Relaxed structures: Cu(001) on TaC(001) (rock salt structure)

The metal film is strained to fit the substrate, and the learned potential PET-MAD placed it. DFT then relaxed the substrate's upper half and the film's two nearest planes, with the rest of the film rigid.

The substrate's slab alone (20 C and 20 Ta atoms), relaxed in r2SCAN+rVV10:
40
Lattice="3.1496 6.2993 0 -6.2993 3.1496 0 0 0 25.5716" pbc="T T F"
C -1.576 1.574 5.5
C -4.726 4.723 5.5
C -1.576 4.723 5.5
C 1.574 4.724 5.5
C -1.576 7.873 5.5
Ta -3.15 3.149 5.703
Ta -0.001 3.149 5.703
Ta -3.15 6.298 5.703
Ta -0.001 6.298 5.703
Ta 3.149 6.298 5.703
C 0 0 7.799
Ta -1.575 1.575 7.799
C -3.15 3.15 7.799
C 0 3.15 7.799
Ta -4.725 4.724 7.799
Ta -1.575 4.724 7.799
Ta 1.575 4.724 7.799
C -3.15 6.299 7.799
C 0 6.299 7.799
Ta -1.575 7.874 7.799
Ta -6.298 3.149 9.952
Ta -3.148 3.149 9.952
Ta 0.001 3.149 9.952
Ta -3.148 6.298 9.952
Ta 0.001 6.298 9.952
C -1.574 1.574 10.056
C -4.723 4.724 10.056
C -1.573 4.724 10.056
C 1.576 4.724 10.056
C -1.573 7.873 10.056
Ta -1.574 1.574 12.111
Ta -4.723 4.724 12.111
Ta -1.574 4.724 12.111
Ta 1.576 4.724 12.111
Ta -1.573 7.873 12.111
C -6.298 3.149 12.297
C -3.148 3.149 12.297
C 0.001 3.149 12.297
C -3.148 6.298 12.297
C 0.001 6.298 12.297

The strained film alone (32 Cu atoms), relaxed in r2SCAN+rVV10:
32
Lattice="3.1496 6.2993 0 -6.2993 3.1496 0 0 0 25.5716" pbc="T T F"
Cu -0.282 1.624 14.564
Cu -3.432 3.199 14.564
Cu -1.069 3.986 14.564
Cu 1.293 4.774 14.564
Cu -4.219 5.561 14.564
Cu -1.857 6.348 14.564
Cu 0.505 7.136 14.564
Cu -2.644 8.711 14.564
Cu -1.856 2.411 16.33
Cu 0.506 3.199 16.33
Cu -5.006 3.986 16.33
Cu -2.644 4.774 16.33
Cu -0.281 5.561 16.33
Cu 2.081 6.348 16.33
Cu -3.431 7.136 16.33
Cu -1.069 7.923 16.33
Cu -0.282 1.625 18.168
Cu -3.431 3.199 18.168
Cu -1.069 3.987 18.168
Cu 1.293 4.774 18.168
Cu -4.219 5.562 18.168
Cu -1.856 6.349 18.168
Cu 0.506 7.136 18.168
Cu -2.644 8.711 18.168
Cu -1.856 2.412 19.948
Cu 0.506 3.199 19.948
Cu -5.006 3.987 19.948
Cu -2.644 4.774 19.948
Cu -0.282 5.562 19.948
Cu 2.081 6.349 19.948
Cu -3.431 7.136 19.948
Cu -1.069 7.924 19.948
